Relaxed structures: amorphous Y71Ta29 oxide

A learned potential made each cell by melting and quenching, and DFT then relaxed it at 0 K.

A cell of the glass, with its volume free (O64Ta10Y26), relaxed in r2SCAN+rVV10:
100
Lattice="11.1132 0 0 0 11.1132 0 0 0 11.1132" pbc="T T T"
O 6.913 3.901 0.093
Ta 7.53 8.648 0.147
O 1.013 9.641 0.175
O 7.183 10.597 0.248
O 1.828 1.56 0.399
O 0.673 7.064 0.471
Ta 6.059 5.549 0.606
Y 2.942 10.946 0.705
Y 9.345 0.184 0.906
O 10.356 2.162 1.12
Y 5.952 1.05 1.429
O 4.457 4.814 1.397
Y 8.715 3.633 1.525
O 9.88 5.559 1.523
O 6.04 7.697 1.469
O 3.132 8.407 1.452
O 8.725 8.779 1.653
Y 2.505 5.922 1.767
O 7.983 1.527 2.107
Y 1.096 2.361 2.231
Y 11.072 8.564 2.233
O 7.038 5.199 2.281
O 4.84 10.438 2.258
O 1.393 4.391 2.73
Ta 4.58 8.5 2.785
O 10.476 10.863 2.806
O 2.15 0.429 2.948
O 4.759 2.106 2.962
O 1.304 7.038 3.127
Y 7.769 7.218 3.167
Y 5.434 4.095 3.51
O 4.068 6.728 3.458
O 9.789 7.448 3.692
O 9.353 3.857 3.755
Y 11.015 5.589 3.98
Y 9.008 1.168 4.097
O 6.129 8.458 4.139
Y 4.026 0.382 4.17
O 0.176 1.894 4.218
O 0.835 9.277 4.227
O 3.629 9.269 4.249
Ta 0.838 0.033 4.46
O 8.173 10.321 4.588
O 7.289 5.601 4.748
O 6.902 2.889 4.763
Y 2.352 7.604 4.954
Ta 8.3 4.103 5.444
O 5.769 0.315 5.545
O 4.694 4.513 5.469
O 1.651 5.032 5.485
Y 9.958 8.85 5.476
O 2.275 0.328 5.703
O 0.402 7.272 5.747
Ta 6.751 9.802 5.771
O 10.527 11.042 5.781
Y 5.852 6.732 5.923
O 7.893 8.032 5.935
O 9.122 2.299 5.976
Y 0.198 3.108 6.092
O 9.989 4.943 6.154
O 2.422 2.76 6.437
Ta 3.138 4.676 6.657
O 3.709 6.641 6.757
Y 5.813 2.479 6.869
O 5.508 8.777 6.937
O 7.448 4.016 7.195
O 7.724 10.302 7.397
Y 0.238 6.44 7.638
O 10.145 8.522 7.632
Ta 2.521 1.203 7.695
O 4.332 0.812 7.8
Y 9.039 1.065 7.815
O 10.904 2.316 7.98
O 4.374 3.835 7.969
O 6.665 6.493 7.961
O 2.013 5.103 8.214
Y 8.069 8.159 8.183
O 1.44 10.979 8.378
O 7.004 1.577 8.478
Y 4.757 7.452 8.803
O 1.324 7.93 8.982
O 2.333 2.388 9.123
Y 7.687 4.854 9.205
Y 11.013 9.711 9.225
O 9.813 6.206 9.263
Y 5.77 10.983 9.254
O 6.344 8.776 9.641
Y 3.275 4.251 9.848
O 9.941 0.493 9.861
O 5.328 5.509 9.939
O 3.62 9.239 9.959
Y 0.249 2.32 10.122
O 9.031 8.92 10.159
O 9.528 3.967 10.462
O 3.12 6.477 10.577
Ta 2.211 8.142 10.621
O 4.682 0.804 10.854
O 1.076 4.456 10.86
Ta 10.631 5.547 10.92
O 7.569 6.633 10.862

A cell of the glass, with its volume free (O65Ta11Y25), relaxed in r2SCAN+rVV10:
101
Lattice="11.0219 0 0 0 11.0219 0 0 0 11.0219" pbc="T T T"
O 4.38 9.368 0.068
Ta 1.381 0.88 0.196
O 4.333 4.021 0.231
Y 9.63 6.827 0.157
O 5.866 6.096 0.38
O 3.145 6.582 0.443
O 7.23 10.264 0.528
O 10.501 1.278 0.7
Y 6.481 3.366 0.691
Y 1.552 4.986 0.701
Y 5.179 0.198 1
Y 2.318 8.386 0.988
O 8.57 3.131 1.175
O 0.437 6.807 1.428
O 9.234 8.838 1.429
O 1.141 10.322 1.401
O 3.009 1.044 1.47
O 8.409 6.076 1.926
O 6.522 8.168 1.903
O 5.784 1.916 2.229
Ta 6.525 6.234 2.302
Ta 7.85 9.626 2.437
O 2.918 4.74 2.454
Y 9.633 2.209 2.704
O 5.978 4.449 2.732
O 3.238 9.354 2.761
Y 3.929 2.783 2.923
O 4.472 6.796 2.901
O 6.068 10.433 2.912
O 8.787 0.187 3.139
Ta 2.061 10.829 3.122
O 1.053 1.549 3.222
O 11.001 3.904 3.326
Y 10.369 6.093 3.511
O 3.553 0.633 4.04
Ta 3.252 5.837 4.018
Y 5.152 8.654 4.021
O 1.462 6.484 4.111
O 6.73 6.664 4.149
Y 6.661 1.139 4.234
O 8.123 2.735 4.346
O 7.932 9.073 4.292
O 0.995 9.982 4.409
O 2.662 3.827 4.611
Ta 0.968 2.912 4.708
Y 6.712 4.438 4.965
O 8.864 5.285 4.982
O 10.28 7.892 4.963
O 5.052 2.467 5.066
O 3.523 7.677 5.194
Y 9.864 10.2 5.222
O 4.655 5.236 5.277
O 10.635 1.608 5.522
O 5.473 10.66 5.545
Y 8.23 7.273 5.735
Y 1.376 7.995 5.722
O 2.241 1.731 5.925
Ta 3.897 0.682 6.032
O 0.375 4.149 5.994
O 6.039 8.363 6.222
Y 9.317 3.361 6.269
O 7.599 0.642 6.479
Y 3.625 3.72 6.641
O 2.577 5.738 6.874
O 6.743 6.037 6.942
Ta 6.862 9.935 6.924
O 3.131 10.236 6.941
Y 4.602 6.745 6.982
O 8.576 9.171 6.968
O 7.291 3.556 7.129
O 0.238 10.065 7.087
O 4.539 1.633 7.588
Y 0.771 1.317 7.671
O 9.34 5.337 7.766
O 0.543 7.424 7.786
O 2.096 3.045 8.098
Y 0.805 4.974 8.135
O 10.406 2.842 8.198
Ta 7.637 5.234 8.417
Y 6.811 1.836 8.518
O 4.831 4.686 8.539
O 6.115 10.057 8.646
Ta 0.321 9.037 8.709
Y 3.782 9.825 9.06
O 4.674 7.415 9.163
O 0.309 0.009 9.631
O 8.521 1.138 9.567
Y 3.536 2.695 9.692
O 7.559 3.779 9.714
O 2.474 5.042 9.693
O 7.747 6.723 9.653
O 1.9 8.84 9.743
O 2.738 0.602 9.817
O 9.877 8.669 9.799
Ta 4.242 5.688 10.196
Y 9.688 2.973 10.291
O 5.538 1.721 10.371
O 10.678 5.036 10.374
Y 6.289 8.267 10.616
Y 9.318 10.645 10.788
O 1.513 2.749 11.003

A cell of the glass, with its volume free (O64Ta10Y26), relaxed in r2SCAN+rVV10:
100
Lattice="11.1516 0 0 0 11.1516 0 0 0 11.1516" pbc="T T T"
Y 3.375 5.66 0.089
O 6.057 8.198 0.074
O 0.42 0.696 0.204
O 5.629 3.034 0.253
O 5.903 0.221 0.403
Y 9.601 0.595 1.245
O 7.816 1.979 1.24
Y 0.717 7.352 1.337
O 8.081 9.923 1.4
O 7.846 5.3 1.494
O 3.81 7.412 1.548
O 2.068 9.238 1.497
Ta 1.607 11.12 1.545
O 2.58 1.685 1.756
Y 1.139 3.452 1.802
O 4.939 5.123 1.793
O 1.842 5.565 1.805
Y 6.011 7.132 2.002
Y 6.444 3.559 2.332
O 11.098 10.409 2.408
O 10.829 1.917 2.549
O 5.377 9.453 2.696
Y 6.637 0.052 2.771
O 10.441 7.255 2.984
O 5.393 1.741 3.056
Y 9.083 8.919 3.147
Y 3.437 8.925 3.244
Y 3.525 5.575 3.363
Y 9.049 5.616 3.418
O 2.524 10.977 3.41
O 10.91 4.183 3.51
O 8.808 0.725 3.586
O 7.54 7.343 3.55
O 2.524 3.697 3.73
O 8.329 3.445 3.829
Y 3.508 1.739 4.064
Ta 9.838 2.374 4.129
O 4.621 7.218 4.103
O 5.519 4.234 4.429
O 7.303 9.891 4.547
Y 0.793 10.779 4.74
O 1.333 1.904 4.923
O 10.296 9.364 4.888
O 1.572 5.935 4.964
Ta 1.117 4.095 5.071
O 2 8.882 5.135
Y 6.046 8.259 5.25
O 9.329 6.356 5.452
O 10.161 1.119 5.74
O 10.538 3.465 5.813
Y 0.072 7.509 5.758
Y 8.775 10.647 5.809
O 4.558 2.063 6.082
Ta 5.874 3.471 6.097
O 4.52 10.086 6.111
O 7.075 1.896 6.44
O 1.975 3.91 6.754
O 7.795 4.295 6.791
O 7.242 7.418 6.893
Ta 2.964 9.143 6.898
O 1.699 10.872 6.913
O 4.345 7.71 7.002
Y 0.886 1.868 7.07
Ta 8.52 6.013 7.187
O 5.011 4.604 7.268
O 1.674 7.614 7.39
O 9.844 9.103 7.391
Y 5.689 0.384 7.454
Y 3.215 5.848 7.627
Y 8.895 2.371 7.662
O 10.296 6.25 7.787
O 7.929 11.063 7.77
O 10.487 0.614 8.441
O 10.818 3.28 8.45
O 2.944 9.54 8.774
Ta 9.402 10.156 8.844
Y 6.163 7.521 8.857
O 1.994 1.975 9.134
O 7.842 6.017 9.07
O 1.679 5.287 9.223
Y 0.337 7.364 9.247
O 5.745 9.807 9.247
O 5.548 1.537 9.283
Y 1.322 10.966 9.38
O 4.352 6.567 9.522
O 8.123 3.042 9.666
Ta 1.013 3.61 9.712
O 8.171 8.878 9.688
O 10.921 9.482 9.882
O 8.286 0.259 10.354
Ta 6.948 1.908 10.625
O 1.994 7.468 10.662
Y 8.94 5.074 10.767
Ta 6.923 9.874 10.824
Y 3.819 1.81 10.914
Y 3.65 8.833 10.863
O 10.421 6.613 11.021
O 2.539 3.595 11.09
O 10.935 3.779 11.147
O 2.862 10.964 11.07

A cell of the glass, with its volume free (O65Ta11Y25), relaxed in r2SCAN+rVV10:
101
Lattice="11.1789 0 0 0 11.1789 0 0 0 11.1789" pbc="T T T"
O 4.809 2.835 0.035
O 7.846 3.714 0.085
O 0.999 6.248 0.206
Y 1.09 3.089 0.495
Y 9.079 8.218 0.55
Y 3.678 0.966 0.596
O 9.132 10.387 0.579
Y 0.072 10.943 0.694
Y 7.14 10.957 1.111
O 11.144 8.694 1.185
O 2.427 10.211 1.17
O 10.354 1.849 1.323
O 6.693 8.666 1.337
O 2.662 4.393 1.399
O 5.327 5.385 1.528
Y 4.311 8.878 1.796
O 2.669 7.431 1.876
Y 6.723 3.754 2.018
O 0.163 4.46 2.034
Ta 1.627 5.903 2.008
O 6.951 1.564 2.23
O 2.219 1.717 2.153
O 4.378 11.118 2.506
O 8.958 7.895 2.721
O 0.452 10.825 2.927
O 8.79 3.937 3.147
Ta 2.301 11.046 3.117
Ta 7.115 8.151 3.277
O 4.886 3.214 3.447
O 0.355 6.535 3.445
Y 10.995 8.732 3.444
O 7.146 5.96 3.511
O 5.171 7.824 3.485
Ta 10.337 4.775 3.618
O 2.623 5.328 3.746
O 6.924 9.994 3.664
Y 2.705 3.1 3.832
Y 4.807 5.672 3.791
Y 5.758 1.026 3.93
O 2.546 9.341 3.895
O 2.705 1 4.628
O 0.405 3.961 4.773
O 9.786 9.8 4.861
O 9.674 5.877 5.094
O 10.794 1.411 5.226
O 7.324 7.766 5.218
Ta 7.744 5.698 5.348
O 7.834 0.644 5.45
O 4.792 10.662 5.549
Y 1.59 6.072 5.564
O 5.925 5.199 5.691
Ta 9.743 0.141 5.897
O 5.647 2.076 5.946
O 8.172 3.723 5.9
O 3.633 6.767 5.908
Y 3.406 8.95 5.934
O 1.161 8.208 6.1
Y 6.714 9.813 6.073
O 3.144 3.394 6.176
Y 3.71 1.121 6.552
Y 10.595 3.296 6.72
Ta 7.328 2.198 6.772
O 7.805 6.348 7.241
O 9.15 1.555 7.411
O 1.271 4.992 7.422
Y 5.253 6.337 7.403
O 8.332 9.374 7.44
O 5.233 8.617 7.497
O 2.292 10.253 7.507
O 10.722 10.59 7.489
O 1.155 2.392 7.677
Ta 0.734 8.88 7.87
O 6.728 0.511 7.95
Ta 2.688 3.71 8.039
O 10.317 7.766 7.966
O 9.765 4.602 8.195
O 6.894 3.245 8.349
Ta 8.438 7.752 8.453
O 3.641 1.968 8.582
O 4.172 4.869 8.63
Y 1.143 0.633 8.826
O 1.635 7.543 8.861
Y 8.736 11.037 9.021
Y 0.181 5.626 9.315
O 6.624 6.826 9.295
Y 8.025 4.88 9.395
Y 5.802 1.768 9.575
Y 5.604 8.872 9.708
O 0.588 9.782 9.755
O 10.317 1.128 9.928
O 1.979 4.096 9.865
O 7.906 9.05 9.863
O 9.267 6.73 10.007
O 7.757 1.191 10.537
O 10.406 3.807 10.57
O 1.726 1.163 10.8
O 5.346 10.932 10.786
O 4.026 8.098 10.858
Y 4.123 4.896 11.014
Y 1.802 8.306 11.013
Ta 9.315 2.363 11.083

A cell of the glass, with its volume free (O64Ta10Y26), relaxed in r2SCAN+rVV10:
100
Lattice="11.1657 0 0 0 11.1657 0 0 0 11.1657" pbc="T T T"
O 6.089 0.257 0.231
Y 8.346 0.583 0.203
O 4.402 6.19 0.232
Ta 0.744 0.485 0.532
O 2.06 7.442 0.642
O 8.11 9.458 0.567
O 3.375 2.685 0.821
Y 6.473 5.639 0.827
O 10.253 7.726 0.815
Ta 6.144 9.445 0.765
Y 10.434 5.551 1.125
Y 5.583 2.449 1.25
O 1.558 10.082 1.291
O 10.229 0.654 1.386
O 4.307 9.623 1.443
O 2.571 5.077 1.651
O 6.171 7.737 1.711
Y 3.899 7.418 2.042
O 7.617 1.952 2.185
O 8.415 5.698 2.154
O 1.628 1.325 2.256
Ta 2.249 3.358 2.302
Y 0.598 8.334 2.415
Y 8.48 8.153 2.451
O 0.339 3.676 2.635
O 5.779 4.319 2.556
O 6.961 10.215 2.57
Y 3.164 10.85 2.804
O 0.149 6.351 2.989
O 4.981 0.985 3.146
Y 10.34 1.811 3.213
O 10.134 9.218 3.446
Y 7.667 4.205 3.609
O 2.606 8.721 3.591
Ta 6.97 0.568 3.659
O 3.262 3.378 3.807
O 3.797 6.463 3.979
O 8.812 0.522 4.175
O 7.499 7.953 4.364
O 9.493 3.383 4.566
Y 11.146 4.957 4.604
O 0.233 0.979 4.875
O 6.708 2.443 4.921
Y 4.775 4.744 4.959
O 6.878 5.433 5.337
Ta 2.772 7.48 5.28
O 6.327 10.936 5.251
Y 10.175 10.219 5.356
O 9.562 6.181 5.537
O 1.352 3.464 5.763
O 1.425 6.172 5.792
O 2.751 0.826 5.923
Y 4.863 1.392 5.867
Ta 7.86 7.089 5.906
O 1.187 8.677 5.909
O 3.886 8.639 6.252
Ta 1.017 1.746 6.425
Y 8.522 2.49 6.356
O 9.08 8.696 6.484
O 3.827 6.134 6.559
O 8.732 0.373 6.776
O 4.48 3.397 6.77
Y 2.471 10.098 6.999
O 6.542 7.935 7.097
Y 10.908 7.106 7.163
Y 7.159 10.083 7.202
O 0.554 11.072 7.251
O 10.54 2.3 7.386
Y 2.296 4.72 7.437
O 5.277 0.14 7.678
O 0.243 5.09 7.961
O 7.717 3.74 8.083
O 8.792 6.599 8.058
Y 4.683 7.489 8.243
O 1.87 2.418 8.313
Y 10.009 0.267 8.569
Y 5.515 3.606 8.756
O 5.989 5.722 8.823
O 3.207 9.367 8.887
O 11.067 8.266 8.974
Ta 7.922 5.417 9.166
O 2.588 6.759 9.175
O 8.287 10.255 9.202
Y 10.765 3.524 9.37
O 3.286 4.23 9.623
O 4.53 1.911 9.734
Y 4.609 10.893 9.682
O 9.409 1.771 9.965
Ta 2.717 2.349 10.078
Y 9.143 8.374 10.055
Y 1.534 8.86 10.195
O 5.665 8.957 10.159
O 2.521 0.411 10.448
O 9.284 4.745 10.357
O 11.101 10.544 10.376
O 7.71 6.77 10.554
O 6.433 3.768 10.843
O 0.856 4.964 10.791
Ta 2.59 5.783 10.814
O 0.907 2.315 10.94

A cell of the glass, with its volume free (O65Ta11Y25), relaxed in r2SCAN+rVV10:
101
Lattice="10.9654 0 0 0 10.9654 0 0 0 10.9654" pbc="T T T"
O 3.837 1.961 0.088
O 6.747 1.519 0.392
O 7.971 7.415 0.457
Y 5.469 3.337 0.585
Y 8.939 5.386 0.723
Ta 3.345 0.204 0.78
Y 9.001 1.741 0.929
O 10.699 0.137 1.021
Y 5.898 6.863 1.193
Y 1.643 7.33 1.204
Ta 6.377 10.613 1.155
Y 9.18 9.096 1.273
O 2.631 9.457 1.633
O 2.105 5.067 1.666
O 10.012 3.475 1.978
O 7.906 0.024 2.188
O 4.75 0.176 2.245
O 2.368 1.06 2.184
O 5.126 4.926 2.183
O 0.025 8.281 2.236
O 6.069 8.93 2.232
Y 1.241 2.967 2.302
O 3.74 7.113 2.407
O 7.694 4.738 2.517
O 5.924 2.601 2.796
O 10.136 5.912 2.781
Y 0.919 10.338 2.893
O 8.556 7.937 3.061
Ta 3.317 5.3 3.182
Y 4.13 9.116 3.37
O 3.189 3.38 3.526
O 9.749 10.205 3.564
Ta 6.302 4.191 3.713
O 0.438 1.356 3.819
Ta 9.631 4.353 3.81
O 8.772 2.408 3.943
Ta 10.212 7.606 4.005
Y 4.394 1.467 4.066
Y 7.466 9.385 4.269
O 0.372 3.84 4.378
O 2.226 5.952 4.49
O 0.909 8.543 4.483
Ta 9.72 0.811 4.627
O 4.974 5.418 4.61
O 5.454 10.407 4.721
O 7.888 4.599 4.966
O 2.812 0.192 5.208
O 10.13 5.954 5.248
O 6.69 7.434 5.303
O 5.68 2.962 5.38
O 3.897 8.194 5.355
O 8.045 0.257 5.492
O 9.233 8.398 5.504
Y 1.281 1.673 5.977
O 10.769 10.826 5.986
Y 7.779 2.562 6.123
Ta 5.006 6.892 6.062
O 10.046 2.241 6.219
Y 1.312 5.261 6.338
Y 8.322 6.46 6.511
Y 1.211 9.16 6.565
O 2.454 3.266 6.83
Y 4.606 10.193 6.81
O 3.595 5.878 7.051
Y 4.535 3.817 7.32
O 0.92 7.148 7.432
Y 8.821 10.298 7.396
O 6.296 5.453 7.506
O 8.547 4.099 7.568
O 5.313 7.961 7.599
O 4.405 1.298 7.881
O 2.917 9.351 7.887
O 8.022 1.457 7.972
O 8.619 8.184 8.009
O 6.576 10.136 7.996
O 0.789 1.216 8.378
O 10.809 9.646 8.364
Y 9.958 2.623 8.53
O 0.451 4.534 8.527
Y 3.471 7.454 8.778
Ta 7.37 4.598 9.041
Y 2.665 1.996 9.124
O 5.908 3.242 9.089
Y 10.466 7.391 9.1
Y 6.26 0.973 9.161
O 8.531 6.094 9.233
Y 6.864 8.255 9.326
O 3.116 4.201 9.424
O 9.592 0.799 9.867
Ta 0.187 10.702 9.954
Ta 1.396 4.754 10.137
O 2.123 6.645 10.191
O 2.068 0.055 10.309
O 8.654 3.487 10.254
O 5.041 7.516 10.344
O 10.915 8.885 10.69
O 7.477 9.912 10.726
O 4.908 10.519 10.721
O 6.624 5.1 10.835
O 1.034 3.039 10.874
O 10.902 5.91 10.913
